Relaxed structures: Cmcm MgTi2O5(110) on 4H SiC(11-20)

1 cell of MgTi2O5(110) on 1 of SiC(11-20), with [1-10] along [1-100]; the film is strained by +2.4% and +0.9% in the plane and −1.5% along its normal. The learned potential PET-MAD placed the film on the substrate, for up to three pairs of terminations. DFT then relaxed up to 6 Å on each side of the interface, with the rest of the substrate held and the rest of the film rigid, and the same atoms of each slab alone.

The interface (48 C, 12 Mg, 60 O, 48 Si and 24 Ti atoms), relaxed in r2SCAN+rVV10:
192
Lattice="5.3243 0 0 0 10.0628 0 0 0 51.2" pbc="T T F"
C 2.645 1.851 6.807
C 2.679 6.88 6.811
C 0.902 4.351 6.889
C 4.418 9.383 6.89
Si 2.85 0.123 7.049
Si 1.081 2.62 7.076
Si 2.468 5.153 7.052
Si 4.242 7.652 7.078
C 5.302 1.866 8.345
Si 3.545 2.509 8.298
C 3.55 4.388 8.343
Si 5.302 5.022 8.324
C 0.02 6.898 8.345
Si 1.777 7.544 8.299
C 1.769 9.423 8.342
Si 0.018 10.053 8.326
C 2.665 1.886 9.883
Si 0.885 2.518 9.914
C 0.871 4.41 9.895
Si 2.649 5.029 9.91
C 2.658 6.919 9.882
Si 4.438 7.549 9.914
C 4.45 9.441 9.898
Si 2.672 10.06 9.91
C 5.322 1.882 11.434
Si 3.547 2.513 11.427
C 3.547 4.406 11.431
Si 5.322 5.027 11.434
C 0.002 6.913 11.434
Si 1.776 7.545 11.428
C 1.777 9.437 11.431
Si 0.002 10.059 11.434
C 2.662 1.884 12.968
Si 0.887 2.515 12.968
C 0.887 4.407 12.968
Si 2.662 5.03 12.968
C 2.662 6.916 12.968
Si 4.437 7.546 12.968
C 4.437 9.438 12.968
Si 2.662 10.062 12.968
C 0 1.884 14.505
Si 3.549 2.515 14.505
C 3.549 4.407 14.505
Si 0 5.03 14.505
C 0 6.916 14.505
Si 1.775 7.546 14.505
C 1.775 9.438 14.505
Si 0 10.062 14.505
C 2.662 1.884 16.042
Si 0.887 2.515 16.042
C 0.887 4.407 16.042
Si 2.662 5.03 16.042
C 2.662 6.916 16.042
Si 4.437 7.546 16.042
C 4.437 9.438 16.042
Si 2.662 10.062 16.042
C 0 1.884 17.579
Si 3.549 2.515 17.579
C 3.549 4.407 17.579
Si 0 5.03 17.579
C 0 6.916 17.579
Si 1.775 7.546 17.579
C 1.775 9.438 17.579
Si 0 10.062 17.579
Si 2.654 0.003 19.11
C 2.659 1.887 19.118
Si 0.885 2.52 19.116
C 0.89 4.41 19.114
Si 2.668 5.028 19.122
C 2.671 6.915 19.12
Si 4.446 7.538 19.133
C 4.424 9.432 19.109
C 1.766 9.438 20.637
Si 5.32 10.059 20.613
C 5.313 1.881 20.655
Si 3.539 2.531 20.659
C 3.552 4.418 20.654
Si 0.005 5.032 20.653
C 0.021 6.923 20.687
Si 1.802 7.543 20.662
Si 2.617 0.02 22.193
C 2.639 1.883 22.193
Si 0.882 2.547 22.187
C 0.917 4.403 22.17
C 2.719 6.91 22.212
C 4.368 9.419 22.189
Si 2.694 5.009 22.259
Si 4.482 7.511 22.281
Si 0.108 0.186 23.379
Si 1.759 7.614 23.616
C 1.64 9.428 23.614
C 5.289 1.94 23.744
Si 3.515 2.557 23.715
C 3.573 4.355 23.713
Si 5.267 4.949 23.654
C 0.102 6.807 23.769
O 2.691 1.86 25.064
O 0.815 4.506 25.092
O 2.35 7.431 25.199
Ti 0.704 2.638 25.736
Ti 0.573 6.436 25.812
Mg 1.305 9.506 25.776
O 0.001 0.86 26.239
O 5.224 8.205 26.305
O 4.492 3.124 26.613
O 4.334 5.95 26.595
Ti 3.643 1.404 26.726
Ti 3.545 7.683 26.753
Mg 3.063 4.503 26.913
O 2.832 9.602 26.95
O 1.93 2.755 27.259
O 1.843 6.251 27.314
O 3.652 1.402 28.637
O 3.607 7.681 28.632
O 2.799 4.516 28.982
Mg 2.591 9.572 29.024
Ti 2.02 2.708 29.22
Ti 1.99 6.346 29.222
O 1.199 0.891 29.466
O 1.181 8.172 29.47
O 0.365 3.148 29.832
O 0.344 5.914 29.84
Ti 4.893 1.349 30.118
Ti 4.875 7.723 30.126
Mg 4.302 4.529 30.329
O 4.113 9.56 30.412
O 3.214 2.626 30.757
O 3.219 6.431 30.753
O 5.057 1.395 32.03
O 5.057 7.663 32.031
O 4.157 4.529 32.375
Mg 3.97 9.56 32.458
Ti 3.382 2.687 32.669
Ti 3.383 6.37 32.664
O 2.601 0.893 32.952
O 2.601 8.165 32.953
O 1.717 3.132 33.269
O 1.72 5.924 33.263
Ti 0.935 1.335 33.552
Ti 0.937 7.722 33.553
Mg 0.349 4.529 33.761
O 0.16 9.56 33.844
O 4.586 2.626 34.19
O 4.59 6.431 34.186
O 1.104 1.395 35.463
O 1.104 7.663 35.463
O 0.204 4.529 35.808
Mg 0.017 9.56 35.89
Ti 4.754 2.687 36.102
Ti 4.755 6.37 36.097
O 3.973 0.893 36.384
O 3.972 8.165 36.386
O 3.089 3.132 36.701
O 3.091 5.924 36.696
Ti 2.306 1.335 36.984
Ti 2.309 7.722 36.986
Mg 1.721 4.529 37.194
O 1.531 9.56 37.277
O 0.633 2.626 37.622
O 0.637 6.431 37.618
O 2.475 1.395 38.895
O 2.476 7.663 38.896
O 1.576 4.529 39.24
Mg 1.388 9.56 39.323
Ti 0.801 2.687 39.534
Ti 0.802 6.37 39.529
O 5.319 0.882 39.741
O 5.319 8.174 39.742
O 4.476 3.141 40.138
O 4.478 5.913 40.133
Ti 3.671 1.337 40.349
Ti 3.672 7.719 40.351
Mg 3.07 4.529 40.662
O 2.881 9.561 40.677
O 2.024 2.607 41.07
O 2.029 6.449 41.068
O 3.945 1.276 42.256
O 3.947 7.781 42.257
O 2.982 4.529 42.691
Mg 2.718 9.561 42.733
Ti 2.24 2.661 43.079
Ti 2.243 6.395 43.076
O 1.415 0.905 43.253
O 1.416 8.153 43.253
Ti 4.962 1.314 43.742
Ti 4.965 7.745 43.742
O 0.635 3.135 43.763
O 0.638 5.921 43.761
Mg 4.525 4.531 43.983
O 4.469 9.561 44.206
O 3.589 2.553 44.411
O 3.592 6.503 44.408

The strained slab of Cmcm MgTi2O5(110) alone (12 Mg, 60 O and 24 Ti atoms), relaxed in r2SCAN+rVV10:
96
Lattice="5.3243 0 0 0 10.0628 0 0 0 33.6" pbc="T T F"
O 2.098 1.483 7.215
O 2.1 7.581 7.215
O 1.22 4.532 7.437
Mg 1.156 9.564 7.636
O 5.05 0.898 7.846
O 5.051 8.164 7.843
Ti 0.716 2.719 7.888
Ti 0.715 6.346 7.888
O 4.27 3.126 8.388
O 4.271 5.938 8.39
Ti 3.442 1.366 8.537
Ti 3.441 7.699 8.536
Mg 2.958 4.532 8.904
O 2.703 9.563 8.926
O 1.744 2.749 9.368
O 1.745 6.316 9.367
O 3.665 1.407 10.548
O 3.667 7.66 10.547
O 2.794 4.532 10.956
Mg 2.608 9.564 10.956
Ti 2.008 2.691 11.286
Ti 2.008 6.375 11.284
O 1.198 0.886 11.461
O 1.199 8.179 11.461
O 0.366 3.148 11.875
O 0.368 5.917 11.875
Ti 4.864 1.332 12.064
Ti 4.864 7.734 12.064
Mg 4.307 4.533 12.309
O 4.118 9.564 12.392
O 3.219 2.63 12.737
O 3.224 6.435 12.734
O 5.062 1.399 14.01
O 5.062 7.667 14.011
O 4.162 4.533 14.355
Mg 3.974 9.564 14.438
Ti 3.387 2.691 14.65
Ti 3.388 6.374 14.644
O 2.606 0.897 14.932
O 2.606 8.169 14.934
O 1.722 3.136 15.249
O 1.725 5.928 15.244
Ti 0.94 1.339 15.532
Ti 0.942 7.726 15.533
Mg 0.354 4.533 15.741
O 0.165 9.564 15.825
O 4.591 2.63 16.17
O 4.595 6.435 16.166
O 1.109 1.399 17.443
O 1.109 7.667 17.443
O 0.209 4.533 17.788
Mg 0.022 9.564 17.871
Ti 4.759 2.691 18.082
Ti 4.76 6.374 18.077
O 3.978 0.897 18.365
O 3.977 8.169 18.366
O 3.094 3.136 18.681
O 3.096 5.928 18.676
Ti 2.311 1.339 18.964
Ti 2.314 7.726 18.966
Mg 1.726 4.533 19.174
O 1.536 9.564 19.257
O 0.638 2.63 19.602
O 0.642 6.435 19.599
O 2.481 1.399 20.875
O 2.481 7.667 20.876
O 1.581 4.533 21.22
Mg 1.393 9.564 21.303
Ti 0.806 2.691 21.515
Ti 0.807 6.374 21.509
O 0 0.886 21.721
O 0 8.178 21.722
O 4.481 3.145 22.118
O 4.483 5.917 22.113
Ti 3.676 1.341 22.329
Ti 3.677 7.723 22.331
Mg 3.075 4.533 22.642
O 2.886 9.565 22.657
O 2.029 2.611 23.05
O 2.034 6.453 23.048
O 3.95 1.28 24.236
O 3.952 7.785 24.237
O 2.987 4.533 24.671
Mg 2.723 9.565 24.713
Ti 2.245 2.665 25.059
Ti 2.248 6.399 25.056
O 1.421 0.909 25.233
O 1.421 8.157 25.233
Ti 4.967 1.318 25.722
O 0.64 3.139 25.743
O 0.643 5.925 25.741
Ti 4.971 7.749 25.722
Mg 4.53 4.535 25.963
O 4.474 9.565 26.186
O 3.594 2.557 26.391
O 3.597 6.507 26.389
